Relaxed point defects in HgGa4As4Se (R3m)

Each is one defect in a periodic cell, named by the atoms that it adds and removes. Nearby atoms may have rearranged, and its site needn't be the most stable one. Unless it was free, the lattice is the bulk crystal's, which may come from another functional.

Ge in place of one As atom (As63Ga64GeHg16Se16, charge -1), relaxed in r2SCAN:
160
Lattice="-16.1764 0 0 -8.0882 -14.0091 0 -8.0882 4.6697 16.8491" pbc="T T T"
Hg -12.101 -13.995 0.038
Hg -22.245 -10.542 0.038
Hg -18.206 -10.516 0.027
Hg -14.148 -10.513 0.028
Hg -10.107 -10.543 0.04
Hg -20.22 -7.008 0.026
Hg -16.179 -7 0.028
Hg -12.137 -7.008 0.027
Hg -8.09 -7.015 0.029
Hg -18.174 -3.484 0.037
Hg -14.19 -3.486 0.039
Hg -10.12 -3.502 0.028
Hg -6.062 -3.499 0.028
Hg -12.165 0.008 0.037
Hg -8.089 0 0.026
Hg -16.176 0.003 0.14
As -22.246 -10.496 2.583
As -18.204 -10.508 2.572
As -14.153 -10.511 2.573
As -10.101 -10.501 2.585
As -20.225 -7.007 2.572
As -16.178 -6.999 2.573
As -12.136 -7.005 2.573
As -8.095 -7.008 2.573
As -18.219 -3.507 2.583
As -14.145 -3.502 2.584
As -10.113 -3.503 2.573
As -6.073 -3.504 2.572
Ge -16.183 -0.003 2.623
As -12.128 -0.014 2.583
As -8.088 -0.003 2.572
As -4.051 -0.01 2.583
Ga -24.26 -11.714 3.35
Ga -18.17 -1.152 3.347
Ga -14.192 -1.147 3.348
Ga -20.229 -11.683 3.351
Ga -16.18 -11.673 3.352
Ga -12.124 -11.677 3.351
Ga -22.242 -8.173 3.356
Ga -18.2 -8.171 3.352
Ga -14.16 -8.174 3.352
Ga -10.122 -8.177 3.355
Ga -20.226 -4.676 3.356
Ga -16.182 -4.657 3.35
Ga -12.14 -4.674 3.353
Ga -8.094 -4.672 3.353
Ga -10.111 -1.162 3.354
Ga -6.068 -1.162 3.353
As -24.265 -11.657 5.823
As -20.222 -11.678 5.817
As -16.176 -11.673 5.815
As -12.131 -11.675 5.817
As -22.239 -8.172 5.821
As -18.198 -8.175 5.815
As -14.157 -8.172 5.815
As -10.113 -8.173 5.821
As -20.22 -4.673 5.822
As -16.177 -4.668 5.817
As -12.133 -4.672 5.819
As -8.09 -4.669 5.816
As -18.214 -1.176 5.822
As -14.14 -1.175 5.822
As -10.108 -1.167 5.82
As -6.068 -1.165 5.818
Ga -24.263 -9.338 6.63
Ga -20.218 -9.345 6.622
Ga -16.176 -9.34 6.624
Ga -12.136 -9.341 6.621
Ga -22.243 -5.837 6.62
Ga -18.195 -5.839 6.621
Ga -14.158 -5.837 6.622
Ga -10.111 -5.838 6.619
Ga -20.221 -2.335 6.628
Ga -16.176 -2.324 6.613
Ga -12.133 -2.334 6.628
Ga -8.087 -2.333 6.622
Ga -18.191 1.163 6.617
Ga -14.164 1.163 6.616
Ga -10.111 1.17 6.621
Ga -6.065 1.172 6.622
As -24.263 -9.334 9.086
As -20.221 -9.34 9.08
As -16.175 -9.339 9.082
As -12.129 -9.339 9.078
As -22.246 -5.834 9.077
As -18.198 -5.836 9.078
As -14.153 -5.835 9.08
As -10.106 -5.833 9.076
As -20.222 -2.338 9.085
As -16.175 -2.334 9.074
As -12.128 -2.336 9.085
As -8.087 -2.339 9.079
As -18.196 1.167 9.077
As -14.153 1.166 9.076
As -10.109 1.167 9.079
As -6.063 1.167 9.08
Ga -26.285 -10.508 9.882
Ga -22.244 -10.509 9.882
Ga -18.199 -10.507 9.884
Ga -14.152 -10.506 9.885
Ga -24.265 -7.002 9.889
Ga -20.224 -7.002 9.875
Ga -16.176 -7.002 9.884
Ga -12.128 -7.001 9.875
Ga -22.243 -3.502 9.89
Ga -18.195 -3.5 9.881
Ga -14.155 -3.5 9.882
Ga -10.11 -3.501 9.889
Ga -20.217 0 9.883
Ga -16.175 -0.001 9.879
Ga -12.133 0.001 9.883
Ga -8.087 -0.002 9.876
As -26.283 -10.508 12.34
As -22.238 -10.508 12.34
As -18.196 -10.507 12.337
As -14.149 -10.509 12.338
As -24.26 -7.004 12.346
As -20.218 -7.005 12.328
As -16.173 -7.004 12.337
As -12.127 -7.005 12.328
As -22.239 -3.504 12.346
As -18.193 -3.506 12.34
As -14.148 -3.505 12.34
As -10.104 -3.504 12.345
As -20.216 -0.001 12.341
As -16.171 -0.002 12.338
As -12.126 0 12.341
As -8.083 -0.001 12.329
Ga -26.285 -8.172 13.125
Ga -22.236 -8.172 13.126
Ga -18.201 -8.168 13.127
Ga -14.146 -8.17 13.126
Ga -24.261 -4.67 13.136
Ga -20.216 -4.674 13.127
Ga -16.171 -4.671 13.13
Ga -12.127 -4.675 13.126
Ga -22.241 -1.167 13.127
Ga -18.193 -1.17 13.123
Ga -14.148 -1.169 13.123
Ga -10.102 -1.167 13.126
Ga -20.217 2.334 13.131
Ga -16.172 2.333 13.123
Ga -12.128 2.335 13.13
Ga -8.086 2.329 13.127
Se -30.346 -8.18 15.515
Se -26.293 -8.178 15.534
Se -22.236 -8.176 15.535
Se -18.179 -8.18 15.514
Se -28.314 -4.67 15.535
Se -24.264 -4.669 15.544
Se -20.209 -4.671 15.536
Se -16.174 -4.674 15.539
Se -26.288 -1.157 15.535
Se -22.241 -1.157 15.536
Se -18.196 -1.166 15.533
Se -14.155 -1.163 15.533
Se -20.228 2.336 15.539
Se -16.178 2.334 15.534
Se -12.128 2.342 15.538
Se -24.267 2.361 15.515

Ge in place of one As atom (As63Ga64GeHg16Se16, charge +1), relaxed in r2SCAN:
160
Lattice="-16.1764 0 0 -8.0882 -14.0091 0 -8.0882 4.6697 16.8491" pbc="T T T"
Hg -12.078 -13.989 0.019
Hg -10.09 -10.563 0.024
Hg -22.232 -10.533 0.027
Hg -18.186 -10.505 0.024
Hg -14.135 -10.505 0.022
Hg -20.206 -7.006 0.016
Hg -16.162 -6.998 0.022
Hg -12.12 -7.017 0.019
Hg -8.078 -7.017 0.018
Hg -18.164 -3.487 0.022
Hg -14.164 -3.495 0.026
Hg -10.106 -3.503 0.019
Hg -6.049 -3.5 0.013
Hg -12.127 0.009 0.029
Hg -8.066 0.004 0.015
Hg -16.112 -0.015 0.125
As -22.255 -10.512 2.567
As -18.208 -10.513 2.564
As -14.159 -10.51 2.563
As -10.111 -10.494 2.566
As -20.222 -7.009 2.558
As -16.181 -7.01 2.564
As -12.136 -7.01 2.562
As -8.089 -7.005 2.56
As -18.202 -3.499 2.563
As -14.145 -3.516 2.568
As -10.112 -3.506 2.56
As -6.065 -3.501 2.555
Ge -16.17 0.003 2.601
As -12.14 -0.012 2.568
As -8.091 0.002 2.556
As -4.043 -0.001 2.559
Ga -24.296 -11.709 3.357
Ga -20.241 -11.688 3.355
Ga -16.187 -11.679 3.355
Ga -12.135 -11.677 3.352
Ga -22.254 -8.182 3.353
Ga -18.209 -8.18 3.356
Ga -14.163 -8.178 3.355
Ga -10.122 -8.173 3.352
Ga -20.232 -4.678 3.355
Ga -16.185 -4.675 3.354
Ga -12.139 -4.687 3.356
Ga -8.095 -4.675 3.352
Ga -18.193 -1.166 3.365
Ga -14.197 -1.187 3.36
Ga -10.121 -1.178 3.355
Ga -6.077 -1.174 3.354
As -24.264 -11.661 5.818
As -20.224 -11.679 5.811
As -16.174 -11.676 5.811
As -12.125 -11.676 5.809
As -22.24 -8.175 5.81
As -18.197 -8.173 5.812
As -14.15 -8.171 5.812
As -10.105 -8.172 5.81
As -20.216 -4.669 5.81
As -16.173 -4.665 5.811
As -12.127 -4.669 5.813
As -8.083 -4.67 5.806
As -18.204 -1.171 5.819
As -14.141 -1.176 5.819
As -10.108 -1.168 5.811
As -6.061 -1.166 5.809
Ga -24.264 -9.34 6.625
Ga -20.22 -9.345 6.61
Ga -16.174 -9.341 6.61
Ga -12.128 -9.342 6.611
Ga -22.242 -5.841 6.609
Ga -18.194 -5.838 6.612
Ga -14.153 -5.837 6.612
Ga -10.108 -5.84 6.612
Ga -20.223 -2.339 6.624
Ga -16.174 -2.331 6.618
Ga -12.131 -2.339 6.626
Ga -8.087 -2.337 6.611
Ga -18.191 1.166 6.619
Ga -14.163 1.161 6.614
Ga -10.112 1.167 6.611
Ga -6.062 1.169 6.612
As -24.258 -9.336 9.077
As -20.213 -9.343 9.064
As -16.17 -9.343 9.064
As -12.126 -9.341 9.065
As -22.236 -5.841 9.063
As -18.192 -5.841 9.066
As -14.147 -5.839 9.066
As -10.102 -5.84 9.066
As -20.218 -2.342 9.076
As -16.171 -2.338 9.073
As -12.123 -2.34 9.078
As -8.082 -2.34 9.065
As -18.195 1.165 9.074
As -14.148 1.164 9.07
As -10.105 1.163 9.065
As -6.061 1.164 9.065
Ga -26.28 -10.508 9.867
Ga -22.236 -10.51 9.866
Ga -18.192 -10.511 9.866
Ga -14.148 -10.51 9.865
Ga -24.258 -7.003 9.872
Ga -20.215 -7.008 9.863
Ga -16.169 -7.007 9.865
Ga -12.125 -7.006 9.863
Ga -22.241 -3.509 9.871
Ga -18.192 -3.507 9.869
Ga -14.149 -3.506 9.87
Ga -10.103 -3.507 9.872
Ga -20.216 -0.004 9.869
Ga -16.17 -0.002 9.868
Ga -12.127 -0.002 9.869
Ga -8.083 -0.005 9.863
As -26.277 -10.516 12.328
As -22.23 -10.515 12.327
As -18.186 -10.514 12.322
As -14.143 -10.517 12.322
As -24.254 -7.011 12.333
As -20.213 -7.01 12.32
As -16.165 -7.012 12.321
As -12.118 -7.011 12.321
As -22.232 -3.512 12.331
As -18.187 -3.511 12.329
As -14.145 -3.509 12.329
As -10.099 -3.51 12.332
As -20.211 -0.007 12.329
As -16.167 -0.006 12.328
As -12.122 -0.005 12.329
As -8.078 -0.013 12.32
Ga -26.277 -8.183 13.111
Ga -22.231 -8.182 13.111
Ga -18.194 -8.177 13.108
Ga -14.141 -8.18 13.104
Ga -24.256 -4.677 13.117
Ga -20.21 -4.68 13.114
Ga -16.166 -4.682 13.115
Ga -12.125 -4.68 13.112
Ga -22.234 -1.176 13.113
Ga -18.189 -1.177 13.113
Ga -14.145 -1.174 13.112
Ga -10.101 -1.174 13.113
Ga -20.212 2.327 13.116
Ga -16.165 2.327 13.113
Ga -12.118 2.329 13.115
Ga -8.078 2.319 13.108
Se -30.322 -8.181 15.506
Se -26.276 -8.173 15.528
Se -22.218 -8.173 15.528
Se -18.14 -8.202 15.508
Se -28.302 -4.675 15.528
Se -24.253 -4.67 15.532
Se -20.195 -4.682 15.529
Se -16.165 -4.681 15.529
Se -26.275 -1.16 15.528
Se -22.227 -1.167 15.528
Se -18.186 -1.168 15.528
Se -14.144 -1.168 15.527
Se -20.216 2.339 15.53
Se -16.166 2.337 15.528
Se -12.114 2.343 15.529
Se -24.251 2.352 15.509

Ge in place of one As atom (As63Ga64GeHg16Se16, atomic moments summing to 0.7 μB), relaxed in r2SCAN:
160
Lattice="-16.1764 0 0 -8.0882 -14.0091 0 -8.0882 4.6697 16.8491" pbc="T T T"
Hg -12.096 -13.992 0.034
Hg -22.241 -10.533 0.039
Hg -18.198 -10.507 0.032
Hg -14.144 -10.505 0.031
Hg -10.102 -10.543 0.037
Hg -20.215 -7.004 0.027
Hg -16.172 -6.995 0.032
Hg -12.131 -7.007 0.029
Hg -8.085 -7.011 0.03
Hg -18.17 -3.481 0.036
Hg -14.18 -3.485 0.039
Hg -10.114 -3.501 0.03
Hg -6.058 -3.499 0.027
Hg -12.149 0.009 0.038
Hg -8.082 0.003 0.027
Hg -16.15 0.003 0.14
As -22.255 -10.502 2.58
As -18.209 -10.508 2.573
As -14.155 -10.508 2.573
As -10.108 -10.491 2.58
As -20.226 -7.004 2.57
As -16.179 -7 2.575
As -12.134 -7.003 2.574
As -8.091 -7 2.572
As -18.208 -3.494 2.578
As -14.148 -3.501 2.583
As -10.114 -3.5 2.571
As -6.065 -3.498 2.568
Ge -16.178 0.009 2.618
As -12.136 -0.008 2.579
As -8.091 0.005 2.568
As -4.05 -0.001 2.575
Ga -24.283 -11.706 3.36
Ga -20.239 -11.681 3.355
Ga -16.184 -11.67 3.354
Ga -12.129 -11.673 3.354
Ga -22.25 -8.175 3.355
Ga -18.205 -8.171 3.353
Ga -14.16 -8.172 3.354
Ga -10.121 -8.17 3.356
Ga -20.224 -4.673 3.355
Ga -16.184 -4.661 3.355
Ga -12.144 -4.675 3.355
Ga -8.093 -4.667 3.353
Ga -18.182 -1.153 3.359
Ga -14.196 -1.161 3.357
Ga -10.117 -1.166 3.356
Ga -6.074 -1.164 3.357
As -24.265 -11.655 5.827
As -20.221 -11.674 5.816
As -16.176 -11.671 5.813
As -12.131 -11.671 5.814
As -22.239 -8.168 5.815
As -18.197 -8.171 5.812
As -14.155 -8.168 5.813
As -10.11 -8.167 5.817
As -20.219 -4.669 5.815
As -16.175 -4.665 5.816
As -12.131 -4.668 5.816
As -8.085 -4.667 5.811
As -18.21 -1.174 5.821
As -14.14 -1.175 5.822
As -10.108 -1.166 5.815
As -6.066 -1.165 5.816
Ga -24.263 -9.334 6.627
Ga -20.219 -9.34 6.616
Ga -16.176 -9.337 6.618
Ga -12.133 -9.337 6.616
Ga -22.242 -5.836 6.618
Ga -18.196 -5.836 6.615
Ga -14.155 -5.835 6.618
Ga -10.11 -5.834 6.617
Ga -20.223 -2.336 6.629
Ga -16.175 -2.326 6.617
Ga -12.131 -2.335 6.628
Ga -8.088 -2.335 6.617
Ga -18.194 1.166 6.613
Ga -14.161 1.163 6.612
Ga -10.111 1.17 6.616
Ga -6.065 1.171 6.616
As -24.261 -9.335 9.081
As -20.219 -9.34 9.073
As -16.172 -9.339 9.075
As -12.126 -9.338 9.072
As -22.243 -5.834 9.074
As -18.196 -5.835 9.072
As -14.149 -5.834 9.074
As -10.102 -5.833 9.073
As -20.219 -2.336 9.083
As -16.173 -2.334 9.075
As -12.127 -2.335 9.082
As -8.084 -2.339 9.073
As -18.194 1.169 9.07
As -14.152 1.169 9.071
As -10.107 1.166 9.072
As -6.061 1.166 9.072
Ga -26.283 -10.506 9.878
Ga -22.24 -10.507 9.877
Ga -18.197 -10.507 9.875
Ga -14.149 -10.507 9.873
Ga -24.262 -7.002 9.883
Ga -20.22 -7.002 9.869
Ga -16.174 -7.001 9.873
Ga -12.125 -7.001 9.868
Ga -22.241 -3.502 9.883
Ga -18.194 -3.501 9.878
Ga -14.152 -3.5 9.878
Ga -10.108 -3.5 9.882
Ga -20.215 0.002 9.877
Ga -16.174 0.002 9.875
Ga -12.131 0.004 9.877
Ga -8.085 -0.002 9.87
As -26.28 -10.508 12.338
As -22.234 -10.508 12.338
As -18.191 -10.509 12.331
As -14.146 -10.511 12.329
As -24.257 -7.005 12.342
As -20.213 -7.007 12.325
As -16.169 -7.006 12.329
As -12.124 -7.006 12.324
As -22.237 -3.506 12.342
As -18.191 -3.507 12.339
As -14.147 -3.506 12.338
As -10.102 -3.505 12.341
As -20.214 -0.002 12.338
As -16.169 -0.002 12.336
As -12.124 0 12.337
As -8.082 -0.004 12.325
Ga -26.283 -8.173 13.121
Ga -22.233 -8.173 13.122
Ga -18.196 -8.172 13.122
Ga -14.144 -8.174 13.116
Ga -24.259 -4.672 13.131
Ga -20.215 -4.677 13.123
Ga -16.169 -4.676 13.125
Ga -12.126 -4.675 13.121
Ga -22.239 -1.169 13.123
Ga -18.192 -1.171 13.121
Ga -14.147 -1.169 13.121
Ga -10.102 -1.168 13.122
Ga -20.215 2.333 13.126
Ga -16.169 2.333 13.121
Ga -12.123 2.335 13.126
Ga -8.082 2.327 13.12
Se -30.336 -8.176 15.513
Se -26.287 -8.172 15.536
Se -22.23 -8.172 15.537
Se -18.167 -8.184 15.516
Se -28.31 -4.67 15.535
Se -24.26 -4.666 15.544
Se -20.205 -4.671 15.536
Se -16.17 -4.673 15.538
Se -26.284 -1.155 15.536
Se -22.236 -1.158 15.536
Se -18.192 -1.165 15.534
Se -14.15 -1.163 15.535
Se -20.222 2.34 15.539
Se -16.173 2.339 15.535
Se -12.123 2.344 15.539
Se -24.261 2.362 15.515

One Se vacancy (As28Ga28Hg7Se6), relaxed in HSE06+D3(BJ):
69
Lattice="8.0004 6.9285 0 -18.0008 -3.4643 0 0 -2.3095 16.6453" pbc="T T T"
Hg -12.182 -0.038 0.008
Hg -3.947 0.167 0.007
Hg -9.874 3.33 0.011
Hg -5.997 3.458 0.025
As 1.976 3.48 2.348
As -8.007 -0.033 2.352
As -1.972 3.474 2.374
As -11.998 -0.012 2.529
As -4.013 0 2.529
As 0.004 0.006 2.532
As -6.001 3.462 2.544
Ga -6.046 -1.179 3.248
Ga -14.044 -1.124 3.246
Ga -8.007 2.253 3.248
Ga -3.953 2.328 3.25
Ga -9.96 -1.179 3.257
Ga 0.012 2.356 3.254
Ga 5.997 5.771 3.291
As -9.996 -1.153 5.721
As -6.007 -1.158 5.712
As -2.005 -1.157 5.747
As -14.019 -1.148 5.715
As -7.999 2.289 5.712
As -3.982 2.325 5.714
As 0.001 2.316 5.716
Ga -11.999 -2.297 6.519
Ga -8 -2.308 6.532
Ga 1.994 1.145 6.509
Ga -9.999 1.154 6.541
Ga -5.987 1.154 6.511
Ga -1.993 1.161 6.527
Ga 3.985 4.617 6.537
As -11.987 -2.308 8.986
As -8.002 -2.302 8.987
As 2.005 1.146 8.971
As -10.005 1.161 8.998
As -5.993 1.155 8.967
As -2.002 1.151 8.984
As 3.988 4.606 8.999
Ga -13.986 -3.466 9.785
Ga -12.001 -0.001 9.806
Ga -7.996 0.014 9.79
Ga -4.006 -0.008 9.792
Ga 0.005 0.018 9.79
Ga 1.98 3.449 9.786
Ga -1.983 3.454 9.786
As -13.994 -3.461 12.234
As -7.999 0.011 12.238
As -4 -0.001 12.24
As -9.997 -3.463 12.265
As -12 0.005 12.26
As 0.005 0.008 12.267
As 1.999 3.468 12.263
Ga -15.987 -4.616 13.046
Ga -9.994 -1.145 13.045
Ga -6 -1.141 13.044
Ga -2.002 -1.149 13.05
Ga -4.003 2.306 13.043
Ga 0.004 2.316 13.02
Ga 4.005 2.307 13.046
Se -15.984 -4.457 15.434
Se -9.975 -1.312 15.433
Se -6.147 -1.229 15.432
Se -1.877 -1.054 15.438
Se -3.867 2.217 15.432
Se 3.844 2.359 15.434
Hg -8.035 -2.951 16.372
Hg -1.457 1.441 16.409
Hg 1.444 1.496 16.368

One interstitial H atom (As28Ga28HHg7Se7, charge +1), loosely relaxed in r2SCAN:
71
Lattice="-8.0882 -7.0046 0 2.022 -10.5069 0 0 -2.3349 16.8491" pbc="T T T"
Hg -2.073 -10.657 0.039
Hg -6.11 -10.326 0.022
Hg -3.794 -7.012 0.046
Hg -2.165 -3.504 0.055
Hg -0.06 -0.104 0.1
Hg -0.041 -7.324 0.157
Hg -3.94 -14.651 0.297
As -6.096 -17.489 2.627
As -6.096 -10.466 2.561
As -2.037 -10.47 2.575
As -4.059 -6.97 2.589
As -0.01 -6.974 2.649
As -2.07 -3.471 2.595
As -4.071 -13.988 2.701
Ga -6.088 -15.177 3.446
Ga -0.028 -11.657 3.392
Ga -4.056 -11.608 3.352
Ga -6.07 -8.155 3.378
Ga -2.039 -8.15 3.393
Ga -4.039 -4.664 3.439
Ga -0.018 -4.621 3.353
As -4.076 -11.653 5.815
As -0.031 -11.655 5.841
As -6.09 -8.151 5.835
As -2.048 -8.157 5.845
As -0.029 -4.645 5.815
As -6.096 -15.162 5.884
As -4.064 -4.655 5.875
Ga -6.086 -12.816 6.623
Ga -2.043 -12.822 6.629
Ga -4.062 -9.329 6.631
Ga -0.022 -9.335 6.646
Ga -2.027 -5.827 6.635
Ga -0.018 -2.322 6.626
Ga -4.055 -16.339 6.651
As -4.064 -16.325 9.102
As -6.094 -12.813 9.078
As -2.051 -12.81 9.082
As -4.075 -9.32 9.088
As -0.03 -9.322 9.096
As -2.045 -5.813 9.086
As -0.031 -2.317 9.084
Ga -6.081 -17.501 9.872
Ga -4.057 -13.985 9.862
Ga -6.087 -10.491 9.881
Ga -2.043 -10.487 9.889
Ga -4.048 -6.993 9.885
Ga -0.016 -6.987 9.862
Ga -2.047 -3.484 9.88
As -6.092 -17.478 12.333
As -4.058 -13.967 12.321
As -0.034 -13.973 12.348
As -6.097 -10.47 12.345
As -2.055 -10.476 12.349
As -0.045 -6.958 12.317
As -4.052 -6.972 12.351
Ga -6.093 -15.128 13.019
Ga -2.039 -15.155 13.134
Ga -4.067 -11.646 13.128
Ga -0.015 -11.64 13.103
Ga -2.027 -8.158 13.136
Ga -6.074 -8.128 13.091
Ga -0.022 -4.635 13.117
Se -6.117 -15.108 15.476
H -4.604 -15.144 15.5
Se -0.031 -11.78 15.527
Se -4.027 -11.668 15.549
Se -6.058 -8.399 15.511
Se -0.118 -4.701 15.537
Se -2.234 -15.289 15.556
Se -1.836 -8.153 15.555

One interstitial H atom (As28Ga28HHg7Se7, charge -1), loosely relaxed in r2SCAN:
71
Lattice="-8.0882 -7.0046 0 2.022 -10.5069 0 0 -2.3349 16.8491" pbc="T T T"
Hg -3.836 -13.907 0.045
Hg -2.036 -10.739 0.03
Hg -6.063 -10.548 0.004
Hg 1.999 -10.507 0.001
Hg -0.011 -7.004 0.029
Hg -2.206 -3.378 0.03
As -6.104 -17.521 2.561
As -4.069 -14.011 2.579
As -6.084 -10.509 2.562
As -2.054 -10.515 2.572
As -4.074 -6.997 2.559
As -0.032 -7.004 2.574
As -2.058 -3.504 2.572
Ga -6.088 -15.195 3.342
Ga -6.082 -8.177 3.341
Ga -2.047 -8.181 3.344
Ga -0.013 -4.671 3.341
Ga -4.06 -11.687 3.375
Ga -0.023 -11.687 3.371
Ga -4.061 -4.681 3.382
As -6.092 -15.178 5.809
As -4.075 -11.685 5.831
As -0.021 -11.675 5.83
As -6.087 -8.176 5.805
As -2.049 -8.18 5.812
As -4.071 -4.674 5.844
As -0.033 -4.666 5.807
Ga -4.068 -16.359 6.629
Ga -6.099 -12.848 6.624
Ga -2.034 -12.846 6.64
Ga -4.06 -9.357 6.621
Ga -0.013 -9.346 6.628
Ga -2.03 -5.853 6.634
Ga -0.002 -2.339 6.622
As -4.082 -16.35 9.083
As -6.099 -12.844 9.075
As -2.04 -12.843 9.093
As -4.071 -9.351 9.068
As -0.026 -9.347 9.09
As -2.036 -5.848 9.089
As -0.005 -2.338 9.072
Ga -6.08 -17.529 9.889
Ga -4.059 -14.019 9.909
Ga -6.073 -10.519 9.889
Ga -2.043 -10.517 9.887
Ga -4.063 -7.017 9.909
Ga -0.009 -7.013 9.891
Ga -2.02 -3.511 9.91
H -2.038 -15.194 10.8
As -6.079 -17.513 12.358
Ga -2.03 -15.201 12.418
As -4.149 -13.973 12.363
As -6.079 -10.52 12.363
As -2.031 -10.538 12.357
As -4.071 -7.13 12.36
As -0.04 -7.03 12.361
As -1.945 -3.467 12.365
Ga -6.105 -15.193 13.165
Ga -4.054 -11.673 13.168
Ga 0.014 -11.674 13.17
Ga -6.098 -8.209 13.174
Ga -2.032 -8.223 13.168
Ga 0.018 -4.706 13.169
Se -2.031 -15.185 15.34
Se -6.047 -15.233 15.574
Se -4.024 -11.682 15.576
Se -0.063 -11.678 15.578
Se -6.094 -8.146 15.58
Se -2.015 -8.131 15.573
Se -0.015 -4.7 15.578
Hg -4.038 -9.34 16.847

One interstitial H atom (As28Ga28HHg7Se7, atomic moments summing to 0.7 μB), loosely relaxed in r2SCAN:
71
Lattice="-8.0882 -7.0046 0 2.022 -10.5069 0 0 -2.3349 16.8491" pbc="T T T"
Hg -3.96 -14.171 0.043
Hg -6.104 -10.745 0.049
Hg -2.087 -10.559 0.007
Hg -3.967 -7.118 0.008
Hg -0.069 -7.131 0.044
As -6.078 -17.521 2.544
As -2.03 -3.522 2.546
As -4.05 -14.027 2.573
As -6.076 -10.517 2.58
As -2.034 -10.524 2.554
As -4.052 -7.021 2.553
As -0.023 -7.021 2.581
Ga -6.072 -15.198 3.349
Ga 0.003 -11.7 3.332
Ga -6.07 -8.182 3.34
Ga -4.039 -4.691 3.345
Ga -4.044 -11.691 3.356
Ga -2.031 -8.199 3.364
Ga 0.002 -4.683 3.36
As -6.078 -15.183 5.807
As -4.049 -11.685 5.814
As 0 -11.682 5.791
As -6.073 -8.178 5.801
As -2.034 -8.183 5.818
As -4.057 -4.679 5.8
As -0.01 -4.675 5.819
Ga -4.048 -16.359 6.607
Ga -6.064 -12.855 6.62
Ga -2.007 -12.853 6.601
Ga -4.045 -9.353 6.616
Ga 0.002 -9.359 6.607
Ga -2.028 -5.844 6.604
Ga 0.005 -2.338 6.62
As -2.042 -5.83 9.05
As -4.061 -16.364 9.057
As -6.072 -12.857 9.075
As -2.008 -12.843 9.05
As 0.004 -9.364 9.055
As -4.051 -9.349 9.068
As 0 -2.327 9.078
Ga -4.015 -14.034 9.833
Ga -0.026 -7.029 9.82
Ga -6.067 -10.52 9.875
Ga -2.014 -10.515 9.864
Ga -4.047 -7.014 9.863
Ga -2.004 -3.505 9.887
Ga -6.064 -17.514 9.956
As -0.131 -7.007 12.25
As -3.928 -13.999 12.265
As -6.049 -10.503 12.326
As -1.996 -10.516 12.32
As -4.073 -7.019 12.32
As -1.971 -3.475 12.343
As -6.073 -17.321 12.398
Ga -1.956 -15.186 13.089
Ga -4.005 -11.686 13.09
Ga 0.068 -11.627 13.09
Ga -2.072 -8.205 13.092
Ga -6.146 -8.132 13.075
Ga 0.049 -4.716 13.124
Ga -6.079 -14.468 13.366
H -6.092 -12.929 13.887
Se -2.029 -15.22 15.509
Se -4.102 -11.752 15.517
Se -0.025 -11.754 15.516
Se -6.014 -8.26 15.501
Se -2.011 -8.193 15.514
Se 0.042 -4.705 15.55
Se -6.056 -15.368 15.608
Hg -8.063 -9.343 16.846
Hg -2.001 -5.834 16.845

Au in place of one Hg atom (As28AuGa28Hg6Se7, charge -1), relaxed in r2SCAN:
70
Lattice="-8.0882 -7.0046 0 2.022 -10.5069 0 0 -2.3349 16.8491" pbc="T T T"
Au 1.895 -10.445 0.179
As -4.068 -14.005 2.545
As -6.083 -10.491 2.537
As -2.033 -10.504 2.547
As -4.065 -6.995 2.538
As -0.01 -6.995 2.546
As -2.04 -3.489 2.541
As -6.084 -17.499 2.557
Ga -6.071 -15.196 3.345
Ga -4.052 -11.673 3.319
Ga 0.017 -11.664 3.34
Ga -6.09 -8.16 3.331
Ga -2.026 -8.169 3.316
Ga -4.048 -4.669 3.324
Ga -0.004 -4.663 3.324
As -6.08 -15.159 5.812
As -4.061 -11.664 5.796
As -0.022 -11.667 5.809
As -6.077 -8.165 5.803
As -2.037 -8.164 5.792
As -4.059 -4.658 5.798
As -0.013 -4.655 5.799
Ga -4.046 -16.342 6.603
Ga -6.07 -12.834 6.609
Ga -2.03 -12.839 6.609
Ga -4.047 -9.334 6.604
Ga -0.004 -9.337 6.604
Ga -2.023 -5.836 6.595
Ga -0.005 -2.326 6.608
As -4.052 -16.335 9.063
As -6.075 -12.831 9.068
As -2.036 -12.838 9.068
As -4.053 -9.333 9.064
As -0.011 -9.333 9.064
As -2.03 -5.831 9.057
As -0.008 -2.329 9.068
Ga -6.063 -17.509 9.876
Ga -4.044 -14.01 9.881
Ga -6.062 -10.508 9.882
Ga -2.021 -10.505 9.873
Ga -4.041 -7.003 9.871
Ga 0.003 -7.004 9.872
Ga -2.021 -3.505 9.873
As -6.063 -17.519 12.332
As -4.05 -14.01 12.338
As -6.076 -10.507 12.336
As -2.029 -10.508 12.327
As -4.038 -7 12.328
As 0.002 -7.012 12.329
As -2.021 -3.503 12.33
Ga -6.059 -15.193 13.132
Ga -2.011 -15.178 13.131
Ga -4.041 -11.678 13.129
Ga 0.005 -11.679 13.13
Ga -6.041 -8.174 13.146
Ga -2.011 -8.181 13.122
Ga 0.005 -4.693 13.149
Se -2.053 -15.207 15.536
Se -6.072 -15.148 15.536
Se -4.035 -11.655 15.534
Se 0.026 -11.711 15.525
Se -6.196 -8.251 15.535
Se -2.02 -8.162 15.528
Se -0.013 -4.529 15.538
Hg -4.081 -16.456 16.838
Hg -1.998 -12.86 16.843
Hg -6.134 -12.767 16.826
Hg 0.009 -9.402 16.838
Hg -4.11 -9.271 16.829
Hg -1.95 -5.799 16.831
